Relaxed structures: amorphous Cu62Y38

A learned potential made each cell by melting and quenching, and DFT then relaxed it at 0 K.

A cell of the glass, with its volume free (Cu62Y38), relaxed in r2SCAN:
100
Lattice="12.3866 0 0 0 12.3866 0 0 0 12.3866" pbc="T T T"
Cu 8.651 0.286 0.141
Y 11.75 1.978 0.117
Y 4.262 2.522 0.171
Cu 7.269 5.693 0.169
Y 8.682 8.139 0.375
Y 1.819 4.851 0.549
Cu 4.753 5.441 0.65
Cu 7.175 10.574 0.663
Y 3.326 11.205 0.725
Cu 2.452 8.153 0.76
Y 12.094 9.458 0.777
Cu 0.544 12.135 1.5
Cu 9.048 4.655 1.639
Cu 9.434 2.157 1.731
Cu 11.034 6.735 1.68
Cu 1.784 1.996 1.802
Cu 6.67 6.94 2.161
Y 6.434 0.45 2.267
Cu 0.908 7.344 2.503
Y 9.761 11.636 2.48
Cu 3.448 4.13 2.614
Y 6.376 4.175 2.625
Cu 9.94 8.823 2.7
Cu 1.743 9.807 2.747
Y 11.52 4.189 2.881
Y 3.962 7.11 2.877
Cu 11.638 1.38 2.961
Cu 2.611 12.337 3.056
Cu 4.12 1.897 3.241
Cu 4.142 9.987 3.194
Y 7.004 9.446 3.577
Y 9.079 6.419 3.825
Cu 11.938 8.988 3.934
Cu 1.895 5.553 3.982
Y 8.896 2.31 4.37
Cu 12.04 6.461 4.381
Y 1.706 2.731 4.53
Y 0.343 11.705 4.574
Cu 6.369 6.651 4.689
Cu 5.967 2.102 4.79
Cu 7.19 12.139 4.846
Cu 9.756 9.265 5.025
Y 4.473 4.639 5.343
Y 1.919 8.46 5.322
Y 4.219 11.773 5.313
Cu 11.428 1.801 5.406
Cu 4.759 8.37 5.465
Cu 10.73 4.449 5.67
Cu 8.093 7.682 6.191
Y 9.544 11.87 6.245
Cu 1.047 5.624 6.301
Cu 4 2.042 6.42
Cu 11.784 9.877 6.55
Cu 1.777 1.117 6.692
Y 7.791 4.691 6.786
Y 10.958 7.118 6.832
Cu 9.636 2.47 7.176
Cu 6.012 6.803 7.188
Y 6.471 9.856 7.219
Cu 11.842 0.34 7.447
Y 6.694 1.274 7.394
Cu 2.546 3.926 7.358
Cu 9.335 9.372 7.403
Cu 3.708 9.395 7.535
Y 12.342 3.122 7.692
Cu 0.945 8.351 7.931
Cu 5.012 3.86 7.958
Y 3.356 6.594 7.956
Y 1.65 11.149 8.035
Cu 4.47 11.879 8.205
Cu 10.156 4.931 8.463
Cu 8.271 10.96 8.962
Y 3.227 1.885 9.189
Cu 8.405 3.482 9.299
Y 8.427 7.396 9.29
Cu 5.477 7.921 9.331
Y 11.152 10.194 9.428
Y 0.435 5.928 9.539
Y 9.596 0.876 9.636
Cu 0.167 0.865 9.77
Cu 6.127 2.508 9.814
Cu 4.656 10.055 9.804
Cu 2.923 4.503 9.924
Cu 10.907 3.213 10.06
Y 5.769 5.245 10.222
Cu 0.954 3.166 10.51
Y 2.146 8.895 10.459
Cu 7.013 9.512 10.513
Cu 3.196 11.816 10.461
Y 6.176 12.198 10.786
Cu 10.986 7.834 10.864
Cu 3.272 6.515 11.205
Cu 8.998 10.622 11.317
Cu 0.87 11.409 11.25
Y 10.227 5.287 11.63
Cu 1.95 1.166 11.724
Y 7.837 2.897 12.01
Cu 10.976 11.767 12.004
Cu 0.408 7.01 12.242
Y 5.291 8.317 12.257

A cell of the glass, with its volume free (Cu62Y38), relaxed in r2SCAN:
100
Lattice="12.3968 0 0 0 12.3968 0 0 0 12.3968" pbc="T T T"
Cu 8.92 0.297 0.146
Cu 4.514 1.819 0.126
Cu 3.185 3.978 0.124
Y 5.097 9.145 0.146
Cu 5.816 6.222 0.523
Cu 7.034 2.216 0.58
Cu 3.719 11.701 0.68
Y 0.011 7.733 0.847
Cu 10.73 10.051 0.788
Y 9.588 2.955 1.073
Cu 0.585 10.98 1.122
Cu 10.442 5.715 1.364
Y 0.738 4.22 1.612
Cu 2.534 9.576 1.701
Y 8.065 10.339 2.037
Cu 2.862 2.299 2.071
Y 5.209 3.954 2.105
Y 11.596 0.721 2.206
Cu 6.379 7.868 2.229
Cu 10.007 8.197 2.367
Y 5.635 0.668 2.514
Cu 8.563 0.648 2.552
Y 3.316 6.988 2.572
Cu 4.82 10.312 2.611
Y 8.197 5.802 2.783
Y 2.393 12.164 3.155
Cu 10.888 3.972 3.271
Cu 11.465 6.535 3.403
Y 0.056 9.55 3.648
Cu 5.646 6.048 3.954
Cu 1.169 5.681 4.126
Cu 3.014 9.409 4.201
Cu 6.939 11.492 4.33
Cu 4.034 2.2 4.39
Y 8.266 2.67 4.438
Cu 3.44 4.794 4.577
Y 5.833 8.802 4.742
Cu 11.018 1.967 4.817
Y 1.272 2.733 4.775
Cu 4.427 11.434 4.855
Cu 0.131 12.181 4.88
Cu 5.765 3.75 5.053
Y 9.65 11.863 5.068
Y 9.441 8.199 5.255
Cu 7.642 5.916 5.52
Cu 0.055 7.431 5.475
Y 10.795 4.873 5.791
Cu 2.902 0.833 6.149
Cu 5.304 5.828 6.276
Y 5.882 0.885 6.359
Y 2.962 7.301 6.378
Cu 11.663 10.011 6.397
Cu 7.508 10.421 6.416
Cu 1.188 5.193 6.522
Y 2.057 10.617 6.725
Cu 5.072 10.4 6.904
Cu 9.784 2.425 6.986
Y 3.693 3.613 7.329
Y 11.887 0.52 7.503
Cu 9.135 6.496 7.529
Cu 8.475 0.522 7.629
Y 7.256 4.042 7.578
Y 6.777 7.742 7.884
Y 11.787 7.386 8.133
Cu 4.074 12.267 8.307
Cu 2.174 1.571 8.439
Cu 9.978 4.501 8.437
Y 9.501 10.165 8.397
Cu 6.628 11.299 8.599
Cu 4.706 5.91 8.733
Cu 2.031 5.848 8.79
Y 0.257 3.607 8.856
Cu 1.894 8.346 8.905
Cu 0.003 10.17 8.861
Cu 6.488 1.431 9.046
Y 4.372 9.481 9.297
Cu 1.558 11.947 9.427
Cu 9.104 7.715 9.636
Cu 4.217 1.735 9.881
Cu 8.036 5.493 9.888
Cu 8.548 12.214 9.935
Y 9.099 2.428 10.079
Cu 2.92 3.782 10.052
Cu 7.131 9.446 10.289
Cu 0.595 7.096 10.599
Cu 6.132 7.06 10.557
Cu 3.694 11.862 10.701
Cu 11.061 8.847 10.767
Y 5.797 3.893 10.882
Y 10.625 5.468 11.021
Y 11.315 12.034 11.035
Y 3.318 6.508 11.2
Cu 1.037 4.77 11.314
Y 1.697 9.912 11.315
Cu 8.968 10.423 11.52
Y 6.311 12.231 11.498
Y 1.858 1.487 11.745
Cu 11.727 2.766 11.655
Y 8.448 7.742 12.316
Cu 7.969 4.881 12.367

A cell of the glass, with its volume free (Cu62Y38), relaxed in r2SCAN:
100
Lattice="12.3966 0 0 0 12.3966 0 0 0 12.3966" pbc="T T T"
Cu 6.057 4.477 0.105
Cu 11.828 10.646 0.182
Cu 11.793 8.154 0.396
Cu 1.523 9.412 0.536
Cu 4.521 0.653 0.615
Y 6.05 10.413 0.695
Cu 3.904 8.191 1.043
Y 6.877 6.989 1.059
Cu 3.394 10.909 1.077
Y 10.432 0.53 1.186
Y 8.913 4.005 1.31
Cu 1.298 4.163 1.385
Cu 0.883 1.749 1.581
Cu 4.883 2.905 1.582
Cu 9.611 7.679 1.643
Cu 1.513 7.535 2.026
Cu 8.574 11.009 1.976
Cu 0.947 11.639 2.097
Y 3.903 5.64 2.211
Y 6.862 1.234 2.417
Cu 11.492 3.17 2.454
Cu 6.493 4.501 2.546
Y 11.74 6.024 2.512
Y 11.42 9.715 2.755
Y 3.203 0.811 3.004
Cu 5.409 8.458 3.181
Cu 5.092 11.184 3.212
Cu 8.695 6.085 3.357
Y 2.797 9.518 3.428
Cu 9.472 2.01 3.456
Y 8.277 8.898 3.895
Cu 4.85 3.263 4.041
Y 1.771 3.692 4.133
Cu 7.298 11.495 4.094
Cu 9.699 11.767 4.148
Y 12.115 0.953 4.229
Cu 2.153 6.604 4.162
Cu 7.531 3.439 4.396
Cu 0.487 8.281 4.587
Cu 10.497 7.308 4.749
Cu 0.963 10.909 4.893
Cu 5.41 0.619 5.007
Y 6.336 6.066 4.981
Y 10.166 4.249 5.103
Cu 4.007 7.61 5.394
Cu 3.709 5.186 5.452
Cu 3.265 11.683 5.552
Cu 3.368 1.72 5.68
Y 5.626 10.097 5.802
Y 8.114 1.15 5.888
Cu 8.575 10.74 6.255
Y 0.574 6.112 6.412
Y 11.214 9.746 6.358
Cu 10.633 0.056 6.465
Cu 0.094 3.224 6.46
Y 5.592 3.23 6.754
Cu 2.67 3.584 6.949
Cu 8.32 4.094 7.128
Y 2.292 9.234 7.094
Y 8.791 7.238 7.197
Y 1.266 0.568 7.297
Cu 5.825 7.798 7.272
Cu 10.728 5.039 7.906
Cu 6.644 5.583 8.09
Cu 7.303 9.773 8.091
Y 4.924 0.19 8.222
Cu 11.401 7.555 8.248
Y 10.469 2.308 8.348
Y 3.845 6.105 8.368
Cu 4.866 9.735 8.577
Cu 11.403 11.704 8.63
Cu 7.54 2.292 8.671
Cu 9.706 9.51 8.774
Cu 4.052 3.118 9.091
Y 1.108 3.914 9.089
Cu 1.262 7.059 9.064
Y 8.552 12.055 9.144
Cu 2.527 11.17 9.204
Cu 2.748 1.225 9.724
Cu 0.17 1.265 9.912
Cu 9.671 7.399 10.01
Y 6.671 7.797 10.032
Cu 5.621 4.649 10.137
Cu 11.596 5.852 10.082
Y 12.363 9.429 10.065
Y 8.593 4.704 10.175
Cu 6.395 10.736 10.314
Y 3.46 9.032 10.825
Cu 4.302 11.893 10.94
Cu 10.804 12.206 10.916
Y 6.319 1.877 11.169
Cu 9.201 1.878 11.16
Cu 4.506 6.28 11.627
Y 11.722 3.358 11.833
Y 1.501 6.369 11.844
Y 9.254 9.557 11.82
Y 1.567 12.216 11.821
Y 3.185 3.17 11.868
Cu 10.309 6.281 12.139
Cu 8.11 12.195 12.126

A cell of the glass, with its volume free (Cu62Y38), relaxed in r2SCAN:
100
Lattice="12.4061 0 0 0 12.4061 0 0 0 12.4061" pbc="T T T"
Cu 1.129 2.282 0.146
Y 0.282 7.941 0.112
Cu 9.688 7.061 0.234
Y 12.364 11.653 0.188
Cu 11.349 5.266 0.366
Cu 2.952 7.062 0.384
Cu 6.241 9.976 0.546
Cu 10.465 9.449 0.727
Cu 2.86 3.672 1.208
Y 10.923 2.2 1.393
Y 5.775 4.101 1.422
Y 7.885 12.304 1.447
Y 2.922 0.635 1.944
Cu 8.338 5.512 2.003
Cu 5.597 1.45 2.095
Cu 8.151 2.73 2.088
Cu 1.729 10.334 2.106
Y 8.248 8.626 2.245
Cu 5.205 11.452 2.24
Cu 10.468 11.512 2.215
Cu 3.764 5.941 2.379
Cu 10.579 6.571 2.426
Y 0.884 5.307 2.519
Cu 1.915 7.922 2.485
Cu 1.038 2.54 2.709
Cu 6.266 6.587 2.704
Y 4.442 8.804 2.719
Cu 0.316 12.359 2.96
Y 11.812 9.062 3.294
Cu 9.508 1.035 3.743
Y 3.717 3.345 4.041
Y 9.913 4.109 4.027
Cu 8.964 10.872 4.004
Cu 7.009 4.624 4.076
Cu 8.62 6.556 4.244
Cu 11.8 1.943 4.334
Cu 4.344 0.524 4.42
Cu 1.779 1.256 4.7
Y 6.982 1.907 4.702
Cu 6.809 8.117 4.655
Cu 11.238 6.464 4.801
Y 6.252 10.83 4.858
Y 2.283 10.864 4.972
Y 4.949 6.254 5.21
Y 11.287 11.781 5.313
Y 1.702 7.335 5.375
Cu 4.286 8.865 5.651
Y 0.567 3.921 5.955
Y 9.399 8.655 5.97
Cu 8.535 12.284 5.972
Cu 12.237 9.398 6.416
Cu 5.502 3.686 6.48
Cu 3.132 4.709 6.572
Cu 0.461 1.131 6.793
Cu 6.023 0.356 6.905
Cu 10.538 5.029 6.874
Y 10.103 2.089 7.045
Y 7.829 5.365 7.015
Cu 6.327 8.363 6.982
Cu 11.778 7.048 7.117
Y 3.49 1.489 7.151
Cu 3.582 7.454 7.684
Cu 1.396 11.439 7.744
Cu 1.486 5.879 8.106
Y 4.292 10.183 8.1
Y 7.711 10.989 8.245
Cu 8.182 7.894 8.441
Cu 10.477 8.783 8.481
Cu 2.163 3.585 8.588
Cu 12.069 4.112 8.692
Y 11.092 11.36 8.747
Y 6.94 2.342 8.831
Y 4.613 5.225 8.911
Y 1.086 8.567 8.858
Cu 9.512 3.888 9.079
Cu 5.811 7.948 9.314
Cu 3.014 12.222 9.467
Cu 5.425 12.391 9.569
Y 0.662 1.532 9.69
Cu 7.506 5.997 9.833
Y 10.644 6.38 9.762
Cu 1.179 10.897 10.249
Cu 3.339 7.351 10.331
Cu 5.849 10.089 10.556
Y 9.554 1.382 10.679
Cu 11.342 9.51 10.747
Y 8.494 9.03 10.941
Cu 6.126 4.218 10.979
Cu 7.412 11.957 10.977
Y 4.041 2.251 11.053
Cu 11.31 3.537 11.06
Y 1.381 4.916 11.081
Cu 2.382 0.177 11.694
Cu 9.734 11.338 11.798
Y 8.669 4.436 11.91
Cu 3.975 5.093 11.852
Cu 6.864 1.94 12.002
Y 3.349 9.914 11.978
Y 5.878 7.142 12.11
Cu 5.255 12.255 12.177

A cell of the glass, with its volume free (Cu62Y38), relaxed in r2SCAN:
100
Lattice="12.3968 0 0 0 12.3968 0 0 0 12.3968" pbc="T T T"
Cu 9.569 8.161 0.247
Cu 11.811 9.549 0.297
Y 4.909 10.22 0.322
Cu 3.658 7.658 0.356
Y 9.339 11.11 0.404
Cu 8.077 1.53 0.543
Y 2.824 2.588 0.471
Cu 2.787 12.186 0.516
Cu 5.1 0.803 0.666
Cu 11.872 4.59 0.731
Cu 1.963 9.862 0.799
Y 0.883 7.162 0.948
Cu 0.151 2.194 1.062
Cu 9.768 5.88 1.271
Cu 7.639 4.478 1.417
Y 7.193 7.54 1.755
Cu 6.837 11.868 1.855
Y 12.268 11.983 1.928
Y 10.037 2.99 2.187
Y 4.624 5.202 2.182
Cu 9.07 0.283 2.713
Cu 1.59 1.457 2.938
Y 6.46 2.073 2.861
Y 10.604 8.468 2.897
Cu 0.84 9.585 2.959
Cu 6.008 9.892 3.012
Cu 8.424 10.258 3.021
Cu 11.255 5.64 3.089
Y 3.47 8.306 3.092
Y 1.198 4.273 3.189
Y 3.677 11.912 3.273
Cu 3.664 2.669 3.447
Cu 0.692 7.181 3.78
Cu 11.783 1.643 4.104
Y 7.811 4.937 4.186
Cu 5.398 6.622 4.494
Cu 9.042 1.829 4.629
Cu 1.022 11.828 4.573
Cu 10.716 3.849 4.749
Cu 9.983 6.458 4.947
Y 10.538 11.473 4.936
Cu 2.678 6.309 4.959
Y 7.022 11.787 5.05
Cu 4.828 9.715 5.09
Y 7.57 8.265 5.169
Cu 4.794 1.404 5.256
Y 1.794 1.892 5.826
Cu 10.978 8.577 5.804
Y 1.335 9.156 5.766
Y 4.399 4.323 5.882
Y 0.008 5.636 6.251
Cu 9.239 4.664 6.59
Y 7.141 2.501 6.672
Cu 6.824 5.82 6.687
Cu 8.871 9.993 6.784
Y 10.632 2.056 6.915
Y 4.434 7.711 7.024
Y 3.779 11.474 7.016
Cu 0.93 11.848 7.041
Cu 6.23 10 7.206
Cu 8.718 12.371 7.307
Cu 2.47 5.775 7.495
Cu 4.25 1.774 7.634
Y 9.688 7.319 7.797
Cu 0.54 3.239 8.034
Cu 6.305 0.207 8.096
Cu 0.245 7.814 8.174
Y 11.278 10.378 8.2
Cu 6.919 7.798 8.347
Cu 10.725 4.506 8.539
Cu 5.124 5.388 8.589
Cu 12.089 0.72 8.732
Cu 2.021 1.149 8.684
Cu 1.864 9.975 8.662
Cu 5.827 2.861 9.093
Cu 0.53 5.403 9.122
Y 7.943 4.932 9.172
Cu 4.689 9.657 9.28
Y 3.043 3.746 9.447
Y 7.738 10.433 9.43
Y 2.451 7.316 9.931
Y 8.461 1.504 9.988
Y 4.342 0.302 10.265
Cu 10.435 12.066 10.286
Cu 8.478 7.753 10.364
Cu 0.295 8.982 10.489
Y 11.945 2.864 10.683
Cu 10.29 9.47 10.663
Y 10.926 6.37 10.932
Y 5.727 7.138 10.864
Cu 2.835 9.89 10.926
Y 0.765 11.821 10.99
Cu 1.241 5.026 11.487
Cu 6.872 12.131 11.705
Y 6.046 3.504 11.784
Cu 9.296 3.691 11.889
Cu 8.097 5.883 11.913
Cu 3.565 5.335 11.969
Cu 7.442 9.306 11.972
Cu 10.497 1.224 12.372

A cell of the glass, with its volume free (Cu62Y38), relaxed in r2SCAN:
100
Lattice="12.3755 0 0 0 12.3755 0 0 0 12.3755" pbc="T T T"
Cu 4.002 7.043 0.005
Y 10.99 2.857 0.187
Y 7.44 1.547 0.468
Cu 1.869 8.57 0.475
Y 6.051 5.213 0.587
Cu 3.394 4.67 0.78
Y 11.741 10.09 0.753
Cu 11.153 7.237 0.931
Cu 9.253 8.637 0.885
Cu 4.088 9.26 1.045
Cu 2.264 0.765 1.407
Y 6.628 8.386 1.65
Y 9.275 5.333 2.162
Y 4.484 2.436 2.31
Y 8.884 11.261 2.286
Y 5.292 11.559 2.406
Cu 9.379 2.173 2.477
Y 1.443 3.585 2.546
Cu 7.151 3.459 2.613
Cu 0.528 8.209 2.584
Cu 12.121 5.857 2.735
Y 3.015 6.998 2.684
Y 12.024 0.791 2.854
Y 2.134 10.64 2.874
Cu 7.126 1.135 3.515
Cu 11.852 10.491 3.667
Y 10.432 8.105 3.822
Cu 2.622 0.975 3.881
Cu 11.303 3.617 3.907
Cu 7.822 9.193 4.036
Y 5.58 5.429 4.235
Cu 9.494 0.628 4.411
Cu 8.015 6.836 4.667
Cu 3.272 3.484 4.848
Cu 4.984 0.417 4.885
Cu 5.667 2.739 4.888
Y 5.205 8.875 4.888
Y 8.643 3.269 5.03
Cu 0.991 2.561 5.184
Cu 10.382 5.618 5.192
Cu 0.957 12.038 5.317
Y 0.864 5.487 5.361
Cu 3.3 11.079 5.39
Cu 11.385 1.368 5.584
Y 1.324 8.947 5.577
Y 7.561 11.431 5.596
Cu 3.42 6.922 5.795
Cu 8.887 8.858 6.282
Y 10.976 10.903 6.329
Cu 11.185 7.742 6.618
Cu 6.492 4.355 6.702
Y 2.877 1.216 6.78
Cu 9.371 0.991 6.943
Cu 5.168 11.215 6.861
Cu 5.649 6.709 7.004
Y 6.277 1.636 7.33
Cu 3.677 9.242 7.339
Y 8.593 6.142 7.384
Y 11.399 3.368 7.5
Cu 0.146 0.707 7.65
Y 3.738 4.693 7.643
Cu 1.714 6.985 7.626
Cu 1.761 11.004 7.727
Cu 8.567 3.296 7.815
Cu 0.363 9.025 8.241
Y 6.71 9.035 8.277
Cu 9.116 11.034 8.273
Cu 1.554 2.895 8.664
Cu 9.739 8.732 8.685
Cu 7.016 11.839 8.735
Y 11.64 6.634 9.169
Cu 4.07 2.197 9.337
Y 4.388 11.514 9.387
Cu 1.882 0.521 9.458
Cu 1.718 5.224 9.473
Cu 5.698 6.612 9.548
Y 9.209 1.288 9.725
Y 6.59 3.991 9.709
Cu 9.671 4.385 9.74
Y 11.803 11.195 9.8
Y 3.148 7.873 9.858
Cu 12.114 1.663 9.997
Cu 6.15 1.139 10.344
Cu 12.132 4.06 10.287
Cu 3.927 5.088 10.708
Cu 0.617 8.769 10.78
Y 8.3 6.942 10.936
Cu 10.579 8.533 11.065
Cu 5.725 8.539 11.199
Y 8.27 10.524 11.166
Y 2.195 2.595 11.442
Cu 4.955 2.928 11.713
Cu 10.612 5.511 11.735
Y 2.461 11.11 11.796
Cu 8.492 4.129 11.922
Cu 5.563 10.788 12.072
Y 1.038 5.99 12.195
Cu 0.237 0.49 12.252
Cu 4.532 0.632 12.256
Cu 10.116 0.157 12.356
